Relaxed structures: amorphous Al0.5In0.5O0.91N0.39 on GaN

The learned potential PET-MAD made the insulator by melting and quenching. DFT then relaxed each cell, the stacks only partly.

A periodic stack with two interfaces, and hydrogen caps where the channel is cut (Al28Ga120H18In28N144O57), relaxed in r2SCAN:
395
Lattice="9.5674 5.5237 0 -9.5674 5.5237 0 0 0 47.9964" pbc="T T T"
Ga 4.785 2.779 0.037
Ga 6.356 5.577 -0.004
Ga 4.736 8.306 0.023
Ga 1.603 2.754 0.109
Ga 0.023 5.515 0.095
Ga -6.411 5.514 0.156
Ga 1.575 8.27 0.165
N -0.038 1.849 0.594
N -3.186 1.921 0.612
N -4.764 4.631 0.638
N -1.587 4.616 0.635
N 7.94 4.617 0.612
N -3.171 7.359 0.581
N 1.623 4.606 0.674
N 4.801 4.61 0.663
N -6.374 7.366 0.681
N -0.027 7.354 0.668
N 3.174 7.366 0.724
N 1.514 10.139 0.664
Ga -0.017 1.836 2.564
Ga 3.194 1.847 2.627
Ga -3.184 1.856 2.571
Ga -4.77 4.604 2.594
Ga -1.599 4.597 2.588
Ga 1.606 4.61 2.614
Ga 4.788 4.608 2.596
Ga 7.969 4.603 2.562
Ga -3.181 7.363 2.555
Ga -0.012 7.365 2.612
Ga 3.192 7.359 2.631
Ga 1.57 10.133 2.612
N 0 0 3.237
N -4.784 2.762 3.237
N -1.595 2.762 3.237
N 1.595 2.762 3.237
N 4.784 2.762 3.237
N -6.378 5.524 3.237
N -3.189 5.524 3.237
N 0 5.524 3.237
N 3.189 5.524 3.237
N 6.378 5.524 3.237
N -1.595 8.286 3.237
N 1.595 8.286 3.237
Ga 0 0 5.194
Ga -4.784 2.762 5.194
Ga -1.595 2.762 5.194
Ga 1.595 2.762 5.194
Ga 4.784 2.762 5.194
Ga -6.378 5.524 5.194
Ga -3.189 5.524 5.194
Ga 0 5.524 5.194
Ga 3.189 5.524 5.194
Ga 6.378 5.524 5.194
Ga -1.595 8.286 5.194
Ga 1.595 8.286 5.194
N -3.189 1.841 5.835
N 0 1.841 5.835
N 3.189 1.841 5.835
N -7.973 4.603 5.835
N -4.784 4.603 5.835
N -1.595 4.603 5.835
N 1.595 4.603 5.835
N 4.784 4.603 5.835
N 7.973 4.603 5.835
N -3.189 7.365 5.835
N 0 7.365 5.835
N 3.189 7.365 5.835
Ga -3.189 1.841 7.792
Ga 0 1.841 7.792
Ga 3.189 1.841 7.792
Ga -7.973 4.603 7.792
Ga -4.784 4.603 7.792
Ga -1.595 4.603 7.792
Ga 1.595 4.603 7.792
Ga 4.784 4.603 7.792
Ga 7.973 4.603 7.792
Ga -3.189 7.365 7.792
Ga 0 7.365 7.792
Ga 3.189 7.365 7.792
N 0 0 8.432
N -4.784 2.762 8.432
N -1.595 2.762 8.432
N 1.595 2.762 8.432
N 4.784 2.762 8.432
N -6.378 5.524 8.432
N -3.189 5.524 8.432
N 0 5.524 8.432
N 3.189 5.524 8.432
N 6.378 5.524 8.432
N -1.595 8.286 8.432
N 1.595 8.286 8.432
Ga 0 0 10.389
Ga -4.784 2.762 10.389
Ga -1.595 2.762 10.389
Ga 1.595 2.762 10.389
Ga 4.784 2.762 10.389
Ga -6.378 5.524 10.389
Ga -3.189 5.524 10.389
Ga 0 5.524 10.389
Ga 3.189 5.524 10.389
Ga 6.378 5.524 10.389
Ga -1.595 8.286 10.389
Ga 1.595 8.286 10.389
N -3.189 1.841 11.029
N 0 1.841 11.029
N 3.189 1.841 11.029
N -7.973 4.603 11.029
N -4.784 4.603 11.029
N -1.595 4.603 11.029
N 1.595 4.603 11.029
N 4.784 4.603 11.029
N 7.973 4.603 11.029
N -3.189 7.365 11.029
N 0 7.365 11.029
N 3.189 7.365 11.029
H -3.189 1.841 12.049
H 0 1.841 12.049
H 3.189 1.841 12.049
H -7.973 4.603 12.049
H -1.595 4.603 12.049
H 4.784 4.603 12.049
H -3.189 7.365 12.049
H 0 7.365 12.049
H 3.189 7.365 12.049
H -3.189 1.841 16.009
H 0 1.841 16.009
H 3.189 1.841 16.009
H -7.973 4.603 16.009
H -1.595 4.603 16.009
H 4.784 4.603 16.009
H -3.189 7.365 16.009
H 0 7.365 16.009
H 3.189 7.365 16.009
N -3.189 1.841 17.029
N 0 1.841 17.029
N 3.189 1.841 17.029
N -7.973 4.603 17.029
N -4.784 4.603 17.029
N -1.595 4.603 17.029
N 1.595 4.603 17.029
N 4.784 4.603 17.029
N 7.973 4.603 17.029
N -3.189 7.365 17.029
N 0 7.365 17.029
N 3.189 7.365 17.029
Ga 0 0 17.669
Ga -4.784 2.762 17.669
Ga -1.595 2.762 17.669
Ga 1.595 2.762 17.669
Ga 4.784 2.762 17.669
Ga -6.378 5.524 17.669
Ga -3.189 5.524 17.669
Ga 0 5.524 17.669
Ga 3.189 5.524 17.669
Ga 6.378 5.524 17.669
Ga -1.595 8.286 17.669
Ga 1.595 8.286 17.669
N 0 0 19.626
N -4.784 2.762 19.626
N -1.595 2.762 19.626
N 1.595 2.762 19.626
N 4.784 2.762 19.626
N -6.378 5.524 19.626
N -3.189 5.524 19.626
N 0 5.524 19.626
N 3.189 5.524 19.626
N 6.378 5.524 19.626
N -1.595 8.286 19.626
N 1.595 8.286 19.626
Ga -3.189 1.841 20.266
Ga 0 1.841 20.266
Ga 3.189 1.841 20.266
Ga -7.973 4.603 20.266
Ga -4.784 4.603 20.266
Ga -1.595 4.603 20.266
Ga 1.595 4.603 20.266
Ga 4.784 4.603 20.266
Ga 7.973 4.603 20.266
Ga -3.189 7.365 20.266
Ga 0 7.365 20.266
Ga 3.189 7.365 20.266
N -3.189 1.841 22.223
N 0 1.841 22.223
N 3.189 1.841 22.223
N -7.973 4.603 22.223
N -4.784 4.603 22.223
N -1.595 4.603 22.223
N 1.595 4.603 22.223
N 4.784 4.603 22.223
N 7.973 4.603 22.223
N -3.189 7.365 22.223
N 0 7.365 22.223
N 3.189 7.365 22.223
Ga 0 0 22.863
Ga -4.784 2.762 22.863
Ga -1.595 2.762 22.863
Ga 1.595 2.762 22.863
Ga 4.784 2.762 22.863
Ga -6.378 5.524 22.863
Ga -3.189 5.524 22.863
Ga 0 5.524 22.863
Ga 3.189 5.524 22.863
Ga 6.378 5.524 22.863
Ga -1.595 8.286 22.863
Ga 1.595 8.286 22.863
N 0 0 24.82
N -4.784 2.762 24.82
N -1.595 2.762 24.82
N 1.595 2.762 24.82
N 4.784 2.762 24.82
N -6.378 5.524 24.82
N -3.189 5.524 24.82
N 0 5.524 24.82
N 3.189 5.524 24.82
N 6.378 5.524 24.82
N -1.595 8.286 24.82
N 1.595 8.286 24.82
Ga -3.181 1.859 25.435
Ga 4.755 4.597 25.446
Ga -3.181 7.351 25.444
Ga -1.571 10.119 25.446
Ga -0.005 1.855 25.466
Ga -7.961 4.608 25.459
Ga -4.793 4.615 25.5
Ga -1.596 4.599 25.497
Ga 1.591 4.608 25.459
Ga -6.386 7.352 25.493
Ga 0.012 7.35 25.456
Ga 3.192 7.367 25.472
N -0.013 1.878 27.396
N -7.959 4.619 27.376
N 1.597 4.615 27.368
N 4.745 4.599 27.42
N -3.129 7.315 27.368
N 0.035 7.328 27.382
N 6.407 7.334 27.396
N 3.213 7.394 27.416
N -4.809 4.615 27.461
N -1.625 4.558 27.457
N -6.38 7.342 27.454
N -1.556 10.114 27.477
Ga 6.367 5.485 27.762
Ga 1.597 2.794 28.006
Ga -4.719 8.22 28.018
Ga -1.542 8.228 27.985
Ga 1.603 8.312 28.003
Ga -1.612 2.735 28.149
Ga -4.747 2.756 28.054
Ga -3.2 5.483 28.095
Ga -0.02 5.483 28.144
Ga -9.492 5.566 28.053
Ga 3.123 5.587 28.108
Ga -6.425 5.508 28.203
O 0.439 0.407 29.792
O -4.385 2.764 29.832
N -4.428 8.234 29.842
O 1.499 8.462 29.818
O 1.502 2.961 29.889
O -1.447 7.941 29.858
O -1.497 2.493 30.017
O -3.226 5.632 29.982
N 2.856 5.601 30
O -6.448 5.349 30.065
Al 0.125 1.975 30.491
In 3.593 3.767 30.529
Al -3.012 7.338 30.463
In 0.631 5.268 30.634
Al 0.045 8.291 30.811
In -4.803 4.563 31.061
In 2.919 7.291 31.274
In -3.247 1.904 31.538
In -7.975 5.317 31.67
O -0.288 9.759 31.653
N 0.794 7.059 31.902
O 0.361 1.591 32.172
N 6.439 5.369 32.161
O -3.026 7.478 32.218
N 4.418 8.35 32.315
O 3.524 3.064 32.5
O 0.906 4.448 32.602
O -5.368 5.946 32.625
Al 8.016 4.63 32.746
Al -4.717 7.519 32.792
Al 2.501 4.251 33.217
O -2.145 2.803 33.262
O 3.536 5.676 33.399
Al -0.637 1.915 33.607
N -7.652 4.627 33.724
In 0.419 6.339 33.811
Al -2.407 7.405 33.926
O -1.369 8.788 33.985
In 5.777 5.587 34.119
O 8.433 5.78 34.073
In 3.451 8.503 34.206
O -1.61 5.919 34.34
O -4.089 7.664 34.479
In -6.165 5.852 34.693
In -2.742 4.078 34.897
O 2.362 4.183 34.946
O 0.132 2.452 35.023
In 0.229 9.951 35.014
Al 3.143 5.809 35.226
N 1.882 7.181 35.202
N -4.881 4.34 35.38
O 4.711 6.842 35.427
Al 1.548 2.906 35.806
O 5.739 4.659 36.072
N 2.924 1.738 36.213
In 4.792 2.837 36.43
N -2.581 3.522 36.918
O 3.412 5.247 37.013
Al 5.086 6.148 37.109
N 1.074 9.738 37.066
O 1.063 3.671 37.306
In 2.132 7.819 37.259
In -4.541 4.02 37.513
N -1.023 9.412 37.825
Al 1.921 5.032 37.9
O -3.714 7.257 37.865
In -0.879 3.277 37.95
N 4.135 7.61 38.039
N 0.274 9.251 37.985
In -7.4 6.455 38.078
O -0.001 1.258 38.2
O 0.821 6.392 38.193
O 6.542 6.029 38.332
Al 8.278 5.636 38.404
N -5.714 5.27 38.964
O 3.435 2.518 39.131
In -2.102 7.989 39.088
Al -4.765 6.891 39.305
O 2.178 4.981 39.605
O -0.685 4.336 39.775
Al 0.438 5.778 39.986
In 4.075 7.089 40.069
Al 3.349 3.9 40.237
Al 6.442 5.937 40.166
O 8.163 5.452 40.268
O -0.758 7.077 40.383
Al -6.552 4.558 40.451
N 4.892 4.999 40.523
N -3.618 7.495 40.642
O -8.03 5.469 40.879
O 2.665 8.355 40.896
N -3.33 2.068 40.99
Al -0.106 0.359 41.413
In -1.686 3.432 41.396
O 0.047 2.121 41.739
O 1.027 5.607 41.676
O 3.006 3.259 41.849
O -5.822 5.098 41.947
In -2.091 6.876 42.05
In 5.253 3.503 42.113
Al 1.499 2.748 42.615
In 2.186 7.253 42.73
Al -7.568 5.243 42.776
O 0.23 10.367 42.855
In 5.739 7.074 42.995
N -1.662 4.931 43.086
Al 0.132 5.424 43.149
N -2.706 8.52 43.363
O 1.989 1.328 43.547
Al -5.058 4.753 43.458
N 3.908 6.295 43.53
O 0.866 3.92 43.847
O 7.518 6.249 43.781
N 0.373 7.128 43.785
O -3.862 3.561 43.893
O -6.733 4.089 43.968
O -4.78 6.32 44.152
In -1.14 9.683 44.303
Al -2.478 4.243 44.781
In -3.2 7.402 45.142
In -6.429 7.144 45.255
Al -1.797 1.176 45.453
Al 0.334 3.73 45.527
In 4.045 6.119 45.589
Al 0.182 7.205 45.56
Al 2.861 9.236 45.682
N -1.408 2.995 45.828
O -2.944 5.427 46.045
O 9.076 5.646 46.04
N -1.359 8.155 46.004
O 1.635 2.803 46.244
O 0.222 5.452 46.188
O 6.268 6.003 46.182
O -4.87 8.207 46.185
O 4.266 8.341 46.226
O -6.67 5.356 46.329
O 1.516 8.226 46.259
Ga -1.598 2.835 47.868
Ga -3.161 5.516 47.919
Ga 3.205 5.531 47.949
Ga 9.502 5.532 47.868
Ga -1.582 8.322 47.888

A periodic stack with two interfaces, and hydrogen caps where the channel is cut (Al28Ga120H18In28N144O57), relaxed in r2SCAN:
395
Lattice="9.5674 5.5237 0 -9.5674 5.5237 0 0 0 47.0461" pbc="T T T"
Ga 0.028 0.048 0
Ga 3.194 5.535 0.043
Ga -3.212 5.561 0.026
Ga -1.611 8.338 -0.003
Ga -6.355 5.544 0.07
Ga 0.03 5.548 0.179
Ga 1.571 8.324 0.153
N -3.227 1.888 0.595
N 0.019 1.887 0.579
N 3.235 1.874 0.608
N -4.776 4.593 0.634
N -1.602 4.634 0.631
N 4.804 4.622 0.591
N 7.968 4.683 0.608
N -7.966 4.642 0.69
N 1.619 4.574 0.656
N -3.183 7.404 0.66
N -0.031 7.41 0.717
N 3.168 7.382 0.662
Ga 0.004 1.854 2.55
Ga -3.196 1.848 2.554
Ga 3.198 1.856 2.562
Ga -7.973 4.614 2.625
Ga -4.781 4.594 2.584
Ga -1.604 4.6 2.589
Ga 1.604 4.588 2.601
Ga 4.792 4.599 2.562
Ga 7.97 4.618 2.575
Ga -3.193 7.374 2.587
Ga -0.012 7.376 2.638
Ga 3.196 7.369 2.603
N 0 0 3.237
N -4.784 2.762 3.237
N -1.595 2.762 3.237
N 1.595 2.762 3.237
N 4.784 2.762 3.237
N -6.378 5.524 3.237
N -3.189 5.524 3.237
N 0 5.524 3.237
N 3.189 5.524 3.237
N 6.378 5.524 3.237
N -1.595 8.286 3.237
N 1.595 8.286 3.237
Ga 0 0 5.194
Ga -4.784 2.762 5.194
Ga -1.595 2.762 5.194
Ga 1.595 2.762 5.194
Ga 4.784 2.762 5.194
Ga -6.378 5.524 5.194
Ga -3.189 5.524 5.194
Ga 0 5.524 5.194
Ga 3.189 5.524 5.194
Ga 6.378 5.524 5.194
Ga -1.595 8.286 5.194
Ga 1.595 8.286 5.194
N -3.189 1.841 5.835
N 0 1.841 5.835
N 3.189 1.841 5.835
N -7.973 4.603 5.835
N -4.784 4.603 5.835
N -1.595 4.603 5.835
N 1.595 4.603 5.835
N 4.784 4.603 5.835
N 7.973 4.603 5.835
N -3.189 7.365 5.835
N 0 7.365 5.835
N 3.189 7.365 5.835
Ga -3.189 1.841 7.792
Ga 0 1.841 7.792
Ga 3.189 1.841 7.792
Ga -7.973 4.603 7.792
Ga -4.784 4.603 7.792
Ga -1.595 4.603 7.792
Ga 1.595 4.603 7.792
Ga 4.784 4.603 7.792
Ga 7.973 4.603 7.792
Ga -3.189 7.365 7.792
Ga 0 7.365 7.792
Ga 3.189 7.365 7.792
N 0 0 8.432
N -4.784 2.762 8.432
N -1.595 2.762 8.432
N 1.595 2.762 8.432
N 4.784 2.762 8.432
N -6.378 5.524 8.432
N -3.189 5.524 8.432
N 0 5.524 8.432
N 3.189 5.524 8.432
N 6.378 5.524 8.432
N -1.595 8.286 8.432
N 1.595 8.286 8.432
Ga 0 0 10.389
Ga -4.784 2.762 10.389
Ga -1.595 2.762 10.389
Ga 1.595 2.762 10.389
Ga 4.784 2.762 10.389
Ga -6.378 5.524 10.389
Ga -3.189 5.524 10.389
Ga 0 5.524 10.389
Ga 3.189 5.524 10.389
Ga 6.378 5.524 10.389
Ga -1.595 8.286 10.389
Ga 1.595 8.286 10.389
N -3.189 1.841 11.029
N 0 1.841 11.029
N 3.189 1.841 11.029
N -7.973 4.603 11.029
N -4.784 4.603 11.029
N -1.595 4.603 11.029
N 1.595 4.603 11.029
N 4.784 4.603 11.029
N 7.973 4.603 11.029
N -3.189 7.365 11.029
N 0 7.365 11.029
N 3.189 7.365 11.029
H -3.189 1.841 12.049
H 0 1.841 12.049
H 3.189 1.841 12.049
H -7.973 4.603 12.049
H -1.595 4.603 12.049
H 4.784 4.603 12.049
H -3.189 7.365 12.049
H 0 7.365 12.049
H 3.189 7.365 12.049
H -3.189 1.841 16.009
H 0 1.841 16.009
H 3.189 1.841 16.009
H -7.973 4.603 16.009
H -1.595 4.603 16.009
H 4.784 4.603 16.009
H -3.189 7.365 16.009
H 0 7.365 16.009
H 3.189 7.365 16.009
N -3.189 1.841 17.029
N 0 1.841 17.029
N 3.189 1.841 17.029
N -7.973 4.603 17.029
N -4.784 4.603 17.029
N -1.595 4.603 17.029
N 1.595 4.603 17.029
N 4.784 4.603 17.029
N 7.973 4.603 17.029
N -3.189 7.365 17.029
N 0 7.365 17.029
N 3.189 7.365 17.029
Ga 0 0 17.669
Ga -4.784 2.762 17.669
Ga -1.595 2.762 17.669
Ga 1.595 2.762 17.669
Ga 4.784 2.762 17.669
Ga -6.378 5.524 17.669
Ga -3.189 5.524 17.669
Ga 0 5.524 17.669
Ga 3.189 5.524 17.669
Ga 6.378 5.524 17.669
Ga -1.595 8.286 17.669
Ga 1.595 8.286 17.669
N 0 0 19.626
N -4.784 2.762 19.626
N -1.595 2.762 19.626
N 1.595 2.762 19.626
N 4.784 2.762 19.626
N -6.378 5.524 19.626
N -3.189 5.524 19.626
N 0 5.524 19.626
N 3.189 5.524 19.626
N 6.378 5.524 19.626
N -1.595 8.286 19.626
N 1.595 8.286 19.626
Ga -3.189 1.841 20.266
Ga 0 1.841 20.266
Ga 3.189 1.841 20.266
Ga -7.973 4.603 20.266
Ga -4.784 4.603 20.266
Ga -1.595 4.603 20.266
Ga 1.595 4.603 20.266
Ga 4.784 4.603 20.266
Ga 7.973 4.603 20.266
Ga -3.189 7.365 20.266
Ga 0 7.365 20.266
Ga 3.189 7.365 20.266
N -3.189 1.841 22.223
N 0 1.841 22.223
N 3.189 1.841 22.223
N -7.973 4.603 22.223
N -4.784 4.603 22.223
N -1.595 4.603 22.223
N 1.595 4.603 22.223
N 4.784 4.603 22.223
N 7.973 4.603 22.223
N -3.189 7.365 22.223
N 0 7.365 22.223
N 3.189 7.365 22.223
Ga 0 0 22.863
Ga -4.784 2.762 22.863
Ga -1.595 2.762 22.863
Ga 1.595 2.762 22.863
Ga 4.784 2.762 22.863
Ga -6.378 5.524 22.863
Ga -3.189 5.524 22.863
Ga 0 5.524 22.863
Ga 3.189 5.524 22.863
Ga 6.378 5.524 22.863
Ga -1.595 8.286 22.863
Ga 1.595 8.286 22.863
N 0 0 24.82
N -4.784 2.762 24.82
N -1.595 2.762 24.82
N 1.595 2.762 24.82
N 4.784 2.762 24.82
N -6.378 5.524 24.82
N -3.189 5.524 24.82
N 0 5.524 24.82
N 3.189 5.524 24.82
N 6.378 5.524 24.82
N -1.595 8.286 24.82
N 1.595 8.286 24.82
Ga -0.005 1.837 25.439
Ga -7.977 4.605 25.468
Ga -4.782 4.604 25.462
Ga -1.596 4.604 25.486
Ga 1.594 4.61 25.452
Ga 4.79 4.604 25.463
Ga -6.372 7.354 25.458
Ga -3.19 7.362 25.478
Ga -0.007 7.36 25.462
Ga 3.19 7.362 25.476
Ga 6.388 7.355 25.476
Ga -1.604 10.116 25.492
N 0.005 1.824 27.38
N -4.779 4.573 27.386
N 1.607 4.593 27.404
N 4.792 4.584 27.399
N -6.379 7.317 27.42
N -3.213 7.346 27.44
N -0.018 7.319 27.402
N 6.426 7.323 27.429
N 1.562 10.105 27.411
N -1.59 4.592 27.456
N 3.193 7.336 27.463
N -1.624 10.062 27.452
Ga 1.604 2.739 27.926
Ga -1.566 2.744 28.047
Ga 4.758 2.752 28.029
Ga 1.569 8.26 28.012
Ga 4.825 8.258 28.023
Ga -6.381 5.447 28.092
Ga -3.215 5.505 28.108
Ga 0.019 5.497 28.102
Ga 3.221 5.482 28.051
Ga 9.519 5.5 28.052
Ga -1.607 8.216 28.096
Ga 6.366 5.487 28.167
O -4.523 2.83 29.833
O 1.256 8.25 29.844
N -0.186 0.182 29.937
O 1.551 2.829 29.864
O 4.663 2.837 29.921
O 3.237 5.108 29.909
O -1.188 2.8 29.951
N -6.343 5.283 29.971
N -3.291 5.472 30.011
N 0.218 5.514 30.048
O -1.553 7.859 29.981
N 6.22 5.494 30.05
Al 0.188 1.844 30.599
Al 1.708 4.552 30.591
Al 0.031 7.285 30.628
Al -4.736 4.514 30.757
In -1.592 4.621 30.878
Al 4.769 4.648 30.895
In 1.379 10.102 30.85
Al 7.824 5.352 30.955
In -6.373 7.144 31.07
In -3.355 7.329 31.125
Al 5.724 7.306 31.176
O -2.142 1.322 31.984
O 1.24 1.338 32.001
O 4.628 6.134 32.008
O -1.123 9.649 32.015
O -4.157 3.391 32.102
O 5.214 3.383 32.245
O 1.971 4.132 32.23
O -4.949 5.981 32.15
O 0.332 7.286 32.377
O 2.185 9.353 32.538
O -1.657 5.388 32.791
Al 1.61 8.004 33.531
In -5.544 4.207 33.581
Al -0.43 6.299 33.673
Al 4.409 6.377 33.737
Al -1.068 9.619 33.736
Al -1.971 1.433 33.759
Al 2.086 4.422 33.94
In 1.343 1.169 34.125
Al 5.229 3.441 34.065
O 3.252 7.632 34.117
O 8.879 5.779 34.231
O 3.881 4.734 34.264
O 1.218 5.949 34.316
O -1.205 2.85 34.414
O 5.974 6.808 34.413
O -2.608 9.156 34.412
O 0.279 8.736 34.574
In -2.326 4.547 34.83
O -6.927 5.317 34.863
N 1.591 3.056 35.111
N -4.305 4.182 35.3
N -1.231 6.308 35.344
N -4.785 7.783 35.409
In -5.32 5.818 36.249
In -2.718 7.592 36.245
In -4.016 2.332 36.36
In -0.15 2.525 36.407
In 3.234 3.403 36.549
In 0.598 6.379 36.529
In 0.151 9.839 36.494
O -2.088 3.183 37.008
O 5.345 5.869 36.975
O 2.275 5.269 37.233
N 0.251 0.667 37.305
N -1.56 8.918 37.502
O 1.165 8.234 37.572
N -3.531 6.278 37.806
O 1.502 2.946 38.15
O 4.258 8.158 38.069
O 4.594 3.267 38.204
In 6.444 4.549 38.181
O -0.284 5.365 38.236
N -6.336 5.98 38.169
In -2.402 4.685 38.423
Al 1.55 1.19 38.496
In 3.862 6.15 38.48
Al -4.869 7.082 38.791
In -6.641 3.943 38.932
Al 1.215 4.565 38.892
In -0.351 8.249 39.2
O 2.423 5.56 39.806
N 5.534 5.464 39.862
O -8.06 6.254 40.226
N -2.711 3.71 40.433
O 1.402 8.823 40.39
O 0.488 4.117 40.517
O -4.939 7.397 40.537
O -1.311 9.718 40.587
O -5.488 4.205 40.688
In 6.58 7.028 40.711
O -1.164 7.103 40.752
In 4.914 3.884 41.217
In -1.255 5.05 41.176
In -6.3 5.992 41.486
In 0.14 10.89 41.49
Al -4.133 3.815 41.726
In 1.782 5.155 41.783
Al -1.746 8.393 41.933
Al 1.606 8.568 42.161
O 6.591 4.014 42.643
N 5.752 7.608 42.566
N 3.545 4.408 42.725
O -2.721 6.999 42.834
O -0.147 8.861 42.812
O 0.554 1.275 42.917
N 2.033 6.954 42.904
N -7.301 4.578 42.993
O -0.38 4.902 43.029
O -4.488 4.914 43.084
O -5.902 7.105 43.203
In 4.102 6.405 43.478
Al -4.234 6.645 43.904
In -0.041 3.021 44.045
Al 3.388 3.132 44.099
Al -5.781 4.175 44.162
Al -7.787 6.154 44.214
Al -3.257 2.085 44.41
Al 6.457 3.921 44.434
In -1.461 6.336 44.369
Al 0.04 9.236 44.586
Al 1.61 6.597 44.678
N 1.818 2.535 44.983
O 6.27 5.681 45.02
N 4.614 8.224 44.989
N -4.553 8.391 44.987
N -1.775 2.807 45.085
N -1.568 8.533 45.136
O -9.19 5.34 45.189
O 2.972 5.639 45.247
O -3.275 5.803 45.235
O -6.349 5.46 45.264
O 1.362 8.246 45.307
O 0.233 5.731 45.375
Ga -1.613 2.797 46.946
Ga 1.648 2.758 46.906
Ga -4.732 8.295 46.906
Ga 4.719 8.297 46.915
Ga 6.364 5.599 46.993
